Relaxed point defects in HgMo7N28Si14 (P-6)

Each is one defect in a periodic cell, named by the atoms that it adds and removes. Nearby atoms may have rearranged, and its site needn't be the most stable one. Unless it was free, the lattice is the bulk crystal's, which may come from another functional.

Hg in place of one Mo atom (Hg4Mo20N84Si42, charge -3, atomic moments summing to 0.9 μB), loosely relaxed in r2SCAN+rVV10:
150
Lattice="0 0 13.0297 11.4686 6.6214 0 0 13.2428 0" pbc="T T T"
Mo 2.126 1.894 -0.001
Mo 4.379 3.847 -0.001
Mo 1.644 4.728 -0.001
Mo 6.563 5.702 -0.001
Mo 8.738 7.566 -0.001
Mo 3.275 9.464 -0.001
Mo 10.917 9.45 -0.001
Mo 0.528 10.403 -0.001
Mo 8.214 10.383 -0.001
Mo 5.49 11.295 -0.001
Mo 2.672 12.272 -0.001
Mo 10.388 12.281 -0.001
Mo 7.696 13.2 -0.001
Mo 9.826 15.129 -0.001
Mo 7.13 16.134 -0.001
Mo 9.278 17.982 -0.001
N 2.732 3.475 1.238
N 0.007 4.407 1.247
N 2.188 6.313 1.245
N 4.372 8.205 1.247
N 1.63 9.142 1.244
N 3.819 11.032 1.236
N 10.926 13.867 1.245
N 8.195 14.814 1.237
N 10.367 16.708 1.246
N 0.507 1.571 1.261
N 7.662 4.451 1.26
N 4.923 5.407 1.261
N 9.819 6.307 1.256
N 7.105 7.263 1.256
N 9.29 9.131 1.257
N 6.58 10.058 1.262
N 1.049 11.966 1.259
N 8.774 11.951 1.261
N 6.148 12.765 1.305
N 3.068 13.832 1.304
N 5.533 15.965 1.304
Si 0.544 1.562 2.993
Si 2.741 3.461 2.959
Si 0.009 4.405 2.972
Si 7.636 4.421 2.99
Si 4.924 5.368 2.991
Si 2.19 6.306 2.97
Si 9.825 6.304 2.986
Si 7.101 7.258 2.986
Si 4.372 8.207 2.973
Si 1.635 9.146 2.969
Si 9.288 9.136 2.987
Si 6.567 10.093 2.994
Si 3.824 11.046 2.957
Si 1.08 11.985 2.99
Si 8.74 11.968 2.992
Si 6.027 12.906 2.973
Si 3.249 13.867 2.972
Si 10.919 13.869 2.97
Si 8.18 14.812 2.958
Si 5.47 15.789 2.972
Si 10.366 16.707 2.972
N 1.1 3.146 3.476
N 3.278 5.045 3.481
N 0.55 5.989 3.473
N 8.19 5.999 3.494
N 5.462 6.953 3.497
N 2.731 7.886 3.48
N 10.37 7.876 3.503
N 7.654 8.824 3.503
N 4.917 9.781 3.476
N 2.181 10.72 3.472
N 9.844 10.708 3.49
N 4.37 12.615 3.471
N 9.284 13.554 3.48
N 6.551 14.502 3.479
N 3.825 15.447 3.478
N 11.465 15.447 3.48
N 8.731 16.39 3.473
N 10.906 18.278 3.495
N 6.013 4.131 3.552
N 7.124 11.642 3.56
N 1.606 13.546 3.559
Hg 0.024 4.415 6.513
Hg 3.826 11.056 6.513
Hg 7.712 17.649 6.514
N 6.013 4.132 9.475
N 3.278 5.047 9.546
N 8.19 6 9.533
N 5.462 6.955 9.531
N 2.731 7.887 9.547
N 10.37 7.877 9.524
N 7.654 8.825 9.524
N 9.844 10.71 9.538
N 7.125 11.643 9.467
N 1.606 13.547 9.468
N 9.284 13.555 9.547
N 6.551 14.503 9.548
N 3.825 15.448 9.549
N 11.465 15.448 9.547
N 10.906 18.279 9.532
N 1.1 3.147 9.551
N 0.55 5.99 9.553
N 4.917 9.782 9.552
N 2.181 10.721 9.555
N 4.37 12.616 9.554
N 8.731 16.391 9.554
Si 0.544 1.563 10.034
Si 7.636 4.422 10.037
Si 4.924 5.37 10.036
Si 9.825 6.305 10.041
Si 7.101 7.26 10.041
Si 9.288 9.137 10.04
Si 6.567 10.094 10.034
Si 1.079 11.986 10.037
Si 8.739 11.969 10.035
Si 2.741 3.462 10.068
Si 0.009 4.406 10.055
Si 2.19 6.306 10.057
Si 4.372 8.208 10.054
Si 1.635 9.147 10.058
Si 3.824 11.047 10.07
Si 6.027 12.907 10.054
Si 3.249 13.868 10.054
Si 10.919 13.87 10.057
Si 8.18 14.813 10.069
Si 5.47 15.79 10.054
Si 10.366 16.708 10.055
N 6.149 12.764 11.722
N 3.067 13.833 11.722
N 5.533 15.966 11.723
N 0.507 1.572 11.766
N 2.732 3.475 11.789
N 0.007 4.407 11.78
N 7.662 4.452 11.767
N 4.923 5.407 11.766
N 2.188 6.313 11.782
N 9.819 6.308 11.771
N 7.105 7.263 11.771
N 4.371 8.206 11.78
N 1.631 9.142 11.783
N 9.29 9.131 11.771
N 6.58 10.058 11.765
N 3.819 11.032 11.79
N 1.049 11.966 11.768
N 8.774 11.951 11.766
N 10.926 13.867 11.782
N 8.195 14.814 11.79
N 10.367 16.708 11.781
Mo 3.829 6.637 13.028
Mo 11.44 6.614 13.028
Mo 1.091 7.566 13.028
Mo 6.018 8.514 13.028
Hg 4.916 14.189 13.026

Mo in place of one N atom (Hg3Mo22N83Si42, charge +3), loosely relaxed in r2SCAN+rVV10:
150
Lattice="0 0 13.0297 11.4686 6.6214 0 0 13.2428 0" pbc="T T T"
Mo 4.355 3.777 0.013
Mo 1.629 4.717 0.016
Mo 3.815 6.617 0.002
Mo 1.086 7.569 0.005
Mo 10.375 12.29 0.014
N 7.655 4.439 1.232
N 4.905 5.359 1.246
N 9.853 6.359 1.204
N 7.097 7.263 1.216
N 4.366 8.204 1.232
N 9.271 9.142 1.196
N 1.635 9.163 1.235
N 6.551 10.1 1.222
N 3.822 11.045 1.22
N 1.097 12.045 1.219
N 8.737 11.98 1.24
N 6.012 12.938 1.229
N 3.266 13.872 1.215
N 8.196 14.836 1.24
N 5.457 15.772 1.245
N 10.382 16.745 1.234
N 2.176 6.301 1.254
N 10.921 13.877 1.251
N 2.585 3.392 1.363
N 0.056 4.266 1.361
Mo 0.763 2.217 1.776
Si 9.857 6.341 2.915
Si 9.277 9.201 2.929
Si 1.077 12.031 2.934
Si 7.666 4.452 2.972
Si 4.937 5.394 2.983
Si 2.191 6.347 2.993
Si 7.11 7.282 2.953
Si 4.373 8.227 2.97
Si 1.638 9.184 2.972
Si 6.548 10.118 2.961
Si 3.818 11.066 2.957
Si 8.718 12.023 2.983
Si 6.007 12.957 2.968
Si 3.293 13.924 2.953
Si 10.916 13.917 2.989
Si 8.198 14.851 2.98
Si 5.491 15.795 2.987
Si 10.381 16.746 2.974
Si 2.77 3.503 3.131
Si 11.444 11.092 3.128
N 8.228 6.042 3.439
N 10.479 7.964 3.401
N 7.664 8.86 3.442
N 2.171 10.781 3.443
N 4.354 12.653 3.442
N 3.85 2.227 3.522
N 6.025 4.132 3.467
N 3.291 5.087 3.504
N 0.549 6.034 3.506
N 5.477 6.97 3.46
N 2.732 7.921 3.466
N 0.002 8.868 3.469
N 4.913 9.807 3.451
N 9.805 10.75 3.515
N 7.088 11.692 3.463
N 9.284 13.586 3.476
N 1.581 13.693 3.452
N 6.562 14.527 3.47
N 8.748 16.429 3.462
N 10.93 18.344 3.466
N 1.095 3.195 3.78
Si 0.508 1.574 4.32
Hg 7.775 4.531 6.5
Hg 3.671 11.161 6.492
Hg 11.458 7.926 6.813
N 10.399 7.887 9.401
N 3.825 2.217 9.529
N 1.096 3.166 9.49
N 6.004 4.108 9.548
N 3.275 5.059 9.537
N 0.546 6.004 9.54
N 8.191 6 9.531
N 5.453 6.936 9.541
N 7.633 8.829 9.49
N 4.912 9.769 9.536
N 2.183 10.719 9.543
N 9.836 10.731 9.515
N 7.107 11.67 9.537
N 4.385 12.606 9.516
N 1.643 13.561 9.474
N 9.285 13.569 9.547
N 6.555 14.514 9.547
N 8.739 16.404 9.549
N 10.926 18.292 9.514
N 2.724 7.883 9.557
N 11.466 15.454 9.551
Si 0.569 1.587 9.988
Si 2.739 3.485 10.005
Si 0.004 4.433 10.008
Si 7.644 4.42 10.029
Si 4.912 5.366 10.035
Si 2.181 6.312 10.042
Si 9.828 6.297 10.004
Si 7.09 7.256 10.015
Si 4.364 8.197 10.032
Si 1.635 9.145 10.039
Si 9.264 9.156 9.961
Si 6.548 10.093 10.011
Si 3.826 11.033 10.02
Si 1.095 11.979 10.019
Si 8.739 11.995 10.023
Si 6.016 12.933 10.023
Si 3.297 13.867 9.98
Si 10.92 13.883 10.039
Si 8.193 14.83 10.036
Si 5.466 15.775 10.03
Si 10.376 16.714 10.029
N 0.541 1.59 11.697
N 9.841 6.344 11.737
N 9.239 9.113 11.696
N 3.304 13.828 11.719
N 2.724 3.5 11.756
N 0.015 4.439 11.757
N 7.643 4.426 11.772
N 4.899 5.346 11.783
N 2.172 6.293 11.797
N 7.082 7.252 11.757
N 4.358 8.191 11.774
N 1.63 9.146 11.781
N 6.544 10.095 11.754
N 3.825 11.033 11.762
N 1.097 12.005 11.754
N 8.754 11.996 11.771
N 6.021 12.938 11.767
N 10.917 13.867 11.789
N 8.197 14.835 11.78
N 5.456 15.786 11.778
N 10.381 16.727 11.772
Mo 2.237 1.862 12.895
Mo 10.855 9.47 12.894
Mo 0.014 0.052 12.99
Mo 6.542 5.68 13.017
Mo 8.719 7.568 12.987
Mo 5.998 8.517 13.007
Mo 3.273 9.46 13.014
Mo 0.547 10.427 13.015
Mo 8.172 10.415 12.994
Mo 5.463 11.358 13.006
Mo 2.735 12.294 13
Mo 7.655 13.254 13.02
Mo 4.932 14.192 13.011
Mo 9.833 15.148 13.027
Mo 7.101 16.096 13.025
Mo 9.29 17.995 13.004

Mo in place of one N atom (Hg3Mo22N83Si42, charge +2, atomic moments summing to 0.9 μB), loosely relaxed in r2SCAN+rVV10:
150
Lattice="0 0 13.0297 11.4686 6.6214 0 0 13.2428 0" pbc="T T T"
Mo 4.348 3.779 0.008
Mo 10.379 12.285 0.008
N 7.65 4.437 1.232
N 4.904 5.363 1.24
N 2.175 6.303 1.245
N 9.848 6.356 1.214
N 7.097 7.267 1.219
N 4.366 8.208 1.229
N 9.288 9.144 1.204
N 1.637 9.164 1.233
N 6.554 10.102 1.221
N 3.823 11.05 1.219
N 1.1 12.038 1.224
N 8.739 11.982 1.239
N 6.01 12.94 1.226
N 3.259 13.884 1.214
N 10.924 13.877 1.244
N 8.197 14.836 1.236
N 5.454 15.774 1.242
N 10.382 16.744 1.234
N 2.574 3.375 1.346
N 0.055 4.249 1.345
Mo 0.736 2.142 1.893
Si 9.854 6.339 2.925
Si 9.282 9.198 2.934
Si 1.079 12.027 2.937
Si 3.291 13.924 2.947
Si 7.662 4.45 2.969
Si 4.931 5.391 2.975
Si 2.188 6.339 2.979
Si 7.108 7.282 2.954
Si 4.372 8.225 2.966
Si 1.639 9.179 2.968
Si 6.55 10.117 2.958
Si 3.82 11.066 2.954
Si 8.722 12.02 2.98
Si 6.006 12.957 2.963
Si 10.919 13.91 2.98
Si 8.198 14.849 2.974
Si 5.486 15.793 2.981
Si 10.381 16.743 2.971
Si 2.76 3.491 3.11
Si 11.445 11.076 3.108
N 8.221 6.038 3.445
N 10.459 7.955 3.438
N 7.66 8.858 3.446
N 2.174 10.773 3.446
N 4.357 12.651 3.441
N 3.851 2.225 3.522
N 6.021 4.13 3.466
N 3.287 5.079 3.493
N 0.547 6.026 3.494
N 5.472 6.967 3.46
N 2.732 7.914 3.464
N 0.003 8.863 3.468
N 4.913 9.804 3.451
N 9.804 10.751 3.518
N 7.089 11.692 3.462
N 9.285 13.585 3.473
N 1.595 13.674 3.468
N 6.562 14.527 3.467
N 8.747 16.427 3.461
N 10.93 18.338 3.471
N 1.1 3.204 3.828
Si 0.515 1.569 4.339
Hg 7.774 4.523 6.5
Hg 3.672 11.168 6.491
Hg 0.012 1.252 6.83
N 10.396 7.889 9.424
N 3.826 2.219 9.519
N 1.095 3.167 9.487
N 6.004 4.11 9.545
N 3.276 5.063 9.526
N 0.547 6.009 9.528
N 8.192 6.002 9.532
N 5.455 6.94 9.538
N 2.726 7.89 9.546
N 7.635 8.831 9.493
N 4.913 9.775 9.533
N 2.183 10.725 9.539
N 9.834 10.732 9.508
N 7.107 11.673 9.534
N 4.384 12.611 9.514
N 1.64 13.565 9.474
N 9.285 13.571 9.543
N 6.556 14.517 9.543
N 11.467 15.458 9.546
N 8.739 16.407 9.547
N 10.925 18.297 9.515
Si 0.567 1.591 10.003
Si 2.739 3.488 10.004
Si 0.003 4.436 10.006
Si 7.644 4.423 10.031
Si 4.911 5.369 10.034
Si 2.183 6.317 10.035
Si 9.828 6.303 10.016
Si 7.091 7.26 10.019
Si 4.365 8.202 10.031
Si 1.636 9.15 10.036
Si 9.267 9.16 9.976
Si 6.55 10.096 10.014
Si 3.827 11.038 10.021
Si 1.096 11.984 10.024
Si 8.74 11.995 10.024
Si 6.015 12.935 10.024
Si 3.295 13.874 9.989
Si 10.922 13.885 10.037
Si 8.193 14.831 10.036
Si 5.464 15.777 10.03
Si 10.377 16.718 10.031
N 0.541 1.59 11.706
N 2.726 3.501 11.743
N 0.015 4.442 11.743
N 9.84 6.343 11.744
N 9.245 9.123 11.703
N 3.301 13.84 11.72
N 7.642 4.427 11.771
N 4.901 5.352 11.779
N 2.175 6.304 11.783
N 7.086 7.258 11.757
N 4.36 8.197 11.77
N 1.633 9.151 11.775
N 6.549 10.097 11.755
N 3.826 11.039 11.76
N 1.097 12.008 11.754
N 8.752 11.995 11.769
N 6.018 12.939 11.764
N 10.919 13.869 11.783
N 8.198 14.835 11.777
N 5.454 15.787 11.774
N 10.38 16.73 11.771
Mo 2.217 1.88 12.898
Mo 10.879 9.474 12.897
Mo 0.014 0.05 13.002
Mo 1.631 4.717 13.028
Mo 6.546 5.685 13.016
Mo 3.815 6.62 13.025
Mo 1.087 7.574 13.027
Mo 8.726 7.573 12.992
Mo 5.999 8.521 13.006
Mo 3.274 9.467 13.012
Mo 0.549 10.427 13.013
Mo 8.184 10.415 12.997
Mo 5.463 11.359 13.005
Mo 2.733 12.301 12.999
Mo 7.652 13.256 13.018
Mo 4.925 14.198 13.008
Mo 9.837 15.15 13.024
Mo 7.099 16.094 13.023
Mo 9.286 17.997 13.007

Si in place of one Mo atom (Hg3Mo20N84Si43, charge +1, atomic moments summing to 0.9 μB), loosely relaxed in r2SCAN+rVV10:
150
Lattice="0 0 13.0297 11.4686 6.6214 0 0 13.2428 0" pbc="T T T"
Mo 2.197 1.918 0.001
Mo 4.376 3.786 0.001
Mo 1.639 4.731 0
Mo 6.552 5.676 0
Mo 3.822 6.622 0
Mo 1.093 7.56 0
Mo 8.713 7.569 0
Mo 6.004 8.519 0
Mo 3.277 9.46 0.001
Mo 10.925 9.484 0.001
Mo 0.558 10.377 0.001
Mo 8.191 10.41 0.001
Mo 5.465 11.351 0
Mo 2.758 12.283 0.001
Mo 10.374 12.299 0.001
Si 0.003 13.236 -0.001
Mo 7.647 13.243 0.001
Mo 4.919 14.19 0.001
Mo 9.826 15.13 0.001
Mo 7.1 16.077 0.001
Mo 9.258 17.963 0.001
N 0.525 1.499 1.179
N 2.736 3.474 1.245
N -0.001 4.417 1.244
N 7.642 4.414 1.245
N 4.914 5.363 1.247
N 2.188 6.306 1.248
N 9.915 6.317 1.178
N 7.096 7.255 1.244
N 4.368 8.198 1.247
N 1.639 9.138 1.244
N 9.283 9.143 1.241
N 6.554 10.091 1.248
N 3.827 11.036 1.245
N 8.739 11.985 1.248
N 1.029 12.056 1.177
N 6.011 12.928 1.247
N 3.277 13.868 1.24
N 10.922 13.873 1.247
N 8.189 14.817 1.249
N 5.464 15.766 1.248
N 10.384 16.709 1.24
Si 0.543 1.561 2.928
Si 9.847 6.308 2.927
Si 1.081 11.995 2.924
Si 2.733 3.467 2.984
Si 4.915 5.361 2.987
Si 2.185 6.306 2.987
Si 7.102 7.255 2.983
Si 4.369 8.198 2.986
Si 1.636 9.143 2.984
Si 9.285 9.141 2.984
Si 6.553 10.092 2.987
Si 3.821 11.039 2.985
Si 11.467 11.032 2.983
Si 8.736 11.982 2.987
Si 6.01 12.929 2.986
Si 3.275 13.874 2.984
Si 10.921 13.872 2.986
Si 8.193 14.817 2.988
Si 5.464 15.765 2.987
Si 10.38 16.712 2.985
Si 7.65 17.657 2.985
N 1.089 3.135 3.434
N 8.211 5.996 3.433
N 10.38 7.879 3.448
N 2.17 10.734 3.431
N 6.01 4.101 3.472
N 3.276 5.043 3.48
N 0.547 5.988 3.47
N 5.464 6.937 3.477
N 2.73 7.885 3.479
N 0 8.827 3.476
N 7.646 8.829 3.476
N 4.913 9.775 3.471
N 9.828 10.718 3.469
N 7.099 11.667 3.48
N 4.37 12.615 3.469
N 1.636 13.557 3.452
N 9.285 13.557 3.481
N 6.555 14.504 3.481
N 3.824 15.449 3.474
N 8.742 16.395 3.468
N 10.924 18.289 3.452
Hg 0.043 4.378 6.515
Hg 7.661 4.467 6.516
Hg 3.787 11.034 6.515
N 9.285 13.557 9.549
N 6.555 14.505 9.549
N 3.824 2.207 9.557
N 1.089 3.135 9.596
N 6.01 4.101 9.558
N 3.276 5.043 9.55
N 0.547 5.988 9.559
N 8.21 5.997 9.598
N 5.464 6.937 9.553
N 2.73 7.886 9.551
N 10.38 7.88 9.583
N 0 8.827 9.555
N 7.646 8.83 9.555
N 4.913 9.776 9.559
N 2.17 10.734 9.6
N 9.828 10.719 9.562
N 7.099 11.667 9.55
N 4.37 12.616 9.561
N 1.636 13.557 9.578
N 8.742 16.395 9.564
N 10.924 18.29 9.578
Si 2.733 3.467 10.047
Si 4.915 5.361 10.044
Si 2.185 6.307 10.043
Si 7.101 7.255 10.048
Si 4.369 8.198 10.045
Si 1.636 9.144 10.047
Si 9.285 9.141 10.046
Si 6.553 10.092 10.044
Si 3.821 11.04 10.046
Si 11.467 11.032 10.047
Si 8.736 11.983 10.044
Si 6.01 12.93 10.044
Si 3.275 13.874 10.046
Si 10.921 13.872 10.044
Si 8.193 14.817 10.043
Si 5.464 15.765 10.043
Si 10.38 16.713 10.046
Si 7.649 17.658 10.046
Si 0.543 1.562 10.103
Si 9.847 6.308 10.104
Si 1.081 11.995 10.106
N 2.736 3.474 11.786
N -0.001 4.417 11.786
N 7.642 4.414 11.786
N 4.914 5.363 11.783
N 2.187 6.306 11.782
N 7.096 7.255 11.787
N 4.368 8.198 11.784
N 1.639 9.138 11.786
N 9.283 9.143 11.789
N 6.554 10.091 11.782
N 3.827 11.036 11.786
N 8.739 11.985 11.783
N 6.011 12.929 11.783
N 3.277 13.868 11.79
N 10.922 13.873 11.783
N 8.189 14.817 11.782
N 5.464 15.766 11.782
N 10.384 16.709 11.79
N 0.525 1.498 11.851
N 9.914 6.317 11.852
N 1.029 12.056 11.854

Si in place of one N atom (Hg3Mo21N83Si43, charge +3), loosely relaxed in r2SCAN+rVV10:
150
Lattice="0 0 13.0297 11.4686 6.6214 0 0 13.2428 0" pbc="T T T"
N 2.709 3.451 1.224
N 7.654 4.43 1.242
N 4.912 5.364 1.239
N 2.185 6.307 1.232
N 9.866 6.335 1.221
N 7.106 7.263 1.232
N 4.371 8.202 1.237
N 1.649 9.149 1.237
N 9.242 9.164 1.23
N 6.552 10.097 1.239
N 3.825 11.044 1.238
N 11.466 11.09 1.232
N 8.74 11.996 1.235
N 6.013 12.932 1.239
N 10.929 13.889 1.241
N 8.197 14.833 1.241
N 5.458 15.772 1.244
N 10.389 16.73 1.244
N 1.112 11.997 1.258
N 3.28 13.867 1.258
Si 0.379 1.811 1.853
Si 2.782 3.447 2.935
Si 9.863 6.266 2.931
Si 9.273 9.186 2.945
Si 11.439 11.065 2.947
Si 4.927 5.356 2.977
Si 2.194 6.299 2.968
Si 7.113 7.252 2.967
Si 4.382 8.19 2.976
Si 1.655 9.13 2.977
Si 6.565 10.091 2.978
Si 3.845 11.023 2.969
Si 1.114 11.961 2.988
Si 8.734 12.001 2.974
Si 6.026 12.928 2.978
Si 3.308 13.864 2.987
Si 10.932 13.875 2.981
Si 8.205 14.824 2.98
Si 5.49 15.766 2.983
Si 10.392 16.698 2.984
Si 7.666 17.661 2.983
N 1.049 2.985 3.336
N 10.557 7.912 3.345
N 6.023 4.103 3.47
N 3.27 5.016 3.466
N 0.559 5.973 3.482
N 8.237 6.012 3.457
N 5.478 6.93 3.469
N 2.743 7.868 3.469
N 0.019 8.825 3.478
N 7.673 8.822 3.481
N 4.931 9.766 3.476
N 2.207 10.71 3.483
N 9.838 10.723 3.482
N 7.11 11.664 3.476
N 4.386 12.601 3.485
N 9.297 13.561 3.475
N 6.567 14.502 3.477
N 3.834 15.441 3.491
N 8.756 16.399 3.47
N 10.948 18.29 3.491
N 1.669 13.539 3.572
Si 0.626 1.487 4.345
Hg 7.709 4.468 6.511
Hg 3.042 12.02 6.523
Hg 1.122 0.891 6.801
N 3.82 2.223 9.528
N 1.088 3.166 9.527
N 3.274 5.057 9.541
N 0.546 6.014 9.526
N 5.458 6.947 9.545
N 2.729 7.898 9.539
N 10.377 7.9 9.526
N 7.635 8.84 9.527
N 0 8.851 9.538
N 4.908 9.788 9.536
N 2.185 10.74 9.528
N 9.826 10.736 9.534
N 7.095 11.68 9.536
N 4.364 12.624 9.529
N 1.62 13.594 9.473
N 9.282 13.576 9.539
N 6.551 14.519 9.544
N 10.92 18.307 9.525
N 6.006 4.112 9.553
N 8.192 6.008 9.552
N 8.738 16.411 9.554
Si 2.73 3.489 10.036
Si 7.645 4.429 10.038
Si 4.913 5.373 10.035
Si 2.182 6.322 10.025
Si 9.824 6.322 10.036
Si 7.094 7.266 10.031
Si 4.367 8.208 10.03
Si 1.636 9.153 10.03
Si 9.268 9.164 10.017
Si 6.549 10.103 10.024
Si 3.826 11.044 10.042
Si 11.463 11.065 10.016
Si 1.082 11.984 10.017
Si 8.734 12.001 10.024
Si 6.014 12.942 10.031
Si 3.29 13.895 10.019
Si 10.92 13.894 10.022
Si 8.192 14.834 10.034
Si 5.465 15.781 10.035
Si 10.374 16.724 10.033
Si 0.524 1.616 10.069
N 0.547 1.589 11.791
N 2.724 3.461 11.773
N 7.65 4.427 11.782
N 0.02 4.461 11.753
N 4.915 5.364 11.778
N 2.187 6.315 11.771
N 9.853 6.322 11.773
N 7.099 7.261 11.776
N 4.368 8.205 11.772
N 9.248 9.139 11.755
N 1.645 9.157 11.771
N 6.544 10.103 11.768
N 3.821 11.049 11.775
N 1.099 12.001 11.751
N 8.734 12.002 11.767
N 6.007 12.937 11.773
N 3.275 13.879 11.753
N 10.923 13.9 11.767
N 8.193 14.837 11.778
N 5.459 15.774 11.78
N 10.385 16.733 11.778
Mo 2.199 1.852 13.017
Mo 4.366 3.788 13.021
Mo 1.627 4.746 13.007
Mo 6.554 5.684 13.023
Mo 3.825 6.627 13.019
Mo 1.095 7.578 13.017
Mo 8.734 7.588 13.009
Mo 6.002 8.523 13.018
Mo 3.282 9.465 13.02
Mo 10.878 9.521 13.008
Mo 0.558 10.415 13.025
Mo 8.175 10.425 13.008
Mo 5.461 11.36 13.02
Mo 2.734 12.307 13.025
Mo 10.375 12.33 13.008
Mo 0.047 13.234 13.012
Mo 7.648 13.259 13.02
Mo 4.922 14.194 13.025
Mo 9.835 15.153 13.023
Mo 7.103 16.093 13.027
Mo 9.291 17.987 13.021

Si in place of one N atom (Hg3Mo21N83Si43, charge +5), loosely relaxed in r2SCAN+rVV10:
150
Lattice="0 0 13.0297 11.4686 6.6214 0 0 13.2428 0" pbc="T T T"
Mo 0.54 10.431 0.005
Mo 7.644 13.26 0.001
Mo 4.907 14.213 0.007
Mo 9.825 15.155 -0.001
N 2.696 3.468 1.237
N 0.002 4.383 1.232
N 7.647 4.436 1.232
N 4.911 5.377 1.227
N 2.176 6.31 1.226
N 9.852 6.352 1.235
N 7.109 7.274 1.222
N 4.364 8.215 1.231
N 1.632 9.169 1.245
N 9.33 9.151 1.23
N 6.551 10.108 1.232
N 3.811 11.064 1.245
N 8.743 11.991 1.242
N 5.996 12.948 1.249
N 10.922 13.89 1.239
N 8.189 14.835 1.243
N 5.446 15.779 1.248
N 10.382 16.742 1.25
N 1.102 12.089 1.372
N 3.184 13.892 1.371
Si 1.409 13.838 1.693
Si 2.741 3.479 2.988
Si 7.656 4.429 2.978
Si 4.924 5.375 2.972
Si 2.187 6.302 2.97
Si 9.835 6.314 2.986
Si 7.105 7.265 2.966
Si 4.378 8.194 2.974
Si 1.639 9.104 2.987
Si 9.295 9.164 2.97
Si 6.569 10.094 2.975
Si 3.847 11.019 2.988
Si 11.461 11.038 2.973
Si 8.748 11.991 2.989
Si 6.054 12.932 2.992
Si 10.922 13.868 2.985
Si 8.2 14.822 2.988
Si 5.503 15.794 2.993
Si 10.359 16.684 2.995
Si 1.057 11.851 3.145
Si 3.424 13.903 3.145
N 8.209 6.01 3.445
N 7.668 8.835 3.449
N 3.851 2.243 3.538
N 1.095 3.139 3.541
N 6.019 4.122 3.46
N 3.281 5.043 3.454
N 0.55 5.978 3.455
N 5.473 6.944 3.456
N 2.74 7.871 3.463
N 10.403 7.893 3.54
N 0.002 8.825 3.477
N 4.929 9.773 3.46
N 2.207 10.688 3.516
N 9.844 10.718 3.481
N 7.116 11.665 3.473
N 4.406 12.596 3.517
N 1.608 13.608 3.488
N 9.289 13.561 3.474
N 6.561 14.513 3.48
N 8.734 16.4 3.466
N 10.898 18.279 3.539
Si 0.48 1.666 4.161
Hg 7.674 4.441 6.506
Hg 3.669 11.223 6.534
Hg 0.647 1.429 6.666
N 3.817 2.231 9.518
N 1.083 3.173 9.474
N 3.27 5.078 9.527
N 0.539 6.018 9.538
N 8.175 6.014 9.536
N 10.373 7.908 9.471
N 7.634 8.854 9.539
N 2.177 10.744 9.547
N 9.819 10.747 9.519
N 4.363 12.637 9.547
N 1.622 13.591 9.47
N 10.914 18.309 9.517
N 5.997 4.12 9.558
N 5.451 6.963 9.551
N 2.721 7.912 9.555
N 4.906 9.8 9.555
N 7.089 11.693 9.554
N 9.277 13.583 9.551
N 6.548 14.528 9.552
N 11.462 15.474 9.55
N 8.734 16.417 9.561
Si 0.532 1.609 9.996
Si 2.733 3.505 9.97
Si 7.637 4.433 10.027
Si 4.909 5.387 10.025
Si 2.176 6.336 10.024
Si 9.81 6.322 9.971
Si 7.085 7.278 10.026
Si 4.36 8.221 10.031
Si 1.628 9.163 10.03
Si 9.266 9.177 9.989
Si 6.544 10.117 10.03
Si 3.818 11.057 10.02
Si 11.453 11.071 9.988
Si 1.08 11.995 9.989
Si 8.726 12.012 10.025
Si 6.006 12.955 10.03
Si 3.28 13.9 9.989
Si 10.913 13.899 10.027
Si 8.187 14.84 10.033
Si 5.461 15.787 10.024
Si 10.369 16.727 10.024
N 0.527 1.614 11.717
N 2.729 3.502 11.725
N 9.814 6.325 11.726
N 9.295 9.179 11.743
N 11.446 11.044 11.743
N 1.078 12.011 11.746
N 3.266 13.904 11.747
N 7.644 4.432 11.778
N 4.907 5.377 11.775
N 2.173 6.322 11.775
N 7.101 7.276 11.775
N 4.359 8.224 11.78
N 1.619 9.176 11.785
N 6.545 10.116 11.78
N 3.812 11.064 11.777
N 8.734 12.001 11.778
N 5.994 12.963 11.786
N 10.917 13.898 11.779
N 8.187 14.837 11.785
N 5.453 15.771 11.781
N 10.387 16.735 11.781
Mo 2.179 1.959 12.924
Mo 11.418 6.649 12.924
Mo 4.36 3.802 13.02
Mo 1.623 4.739 13.013
Mo 6.549 5.695 13.015
Mo 3.817 6.641 13.015
Mo 1.086 7.586 13.023
Mo 8.745 7.596 13.012
Mo 6.004 8.534 13.016
Mo 3.266 9.48 13.027
Mo 10.902 9.498 12.975
Mo 8.186 10.426 13.021
Mo 5.457 11.376 13.028
Mo 2.736 12.304 13.001
Mo 10.373 12.32 13.023
Mo 7.097 16.099 13.028
Mo 9.281 17.995 13.02
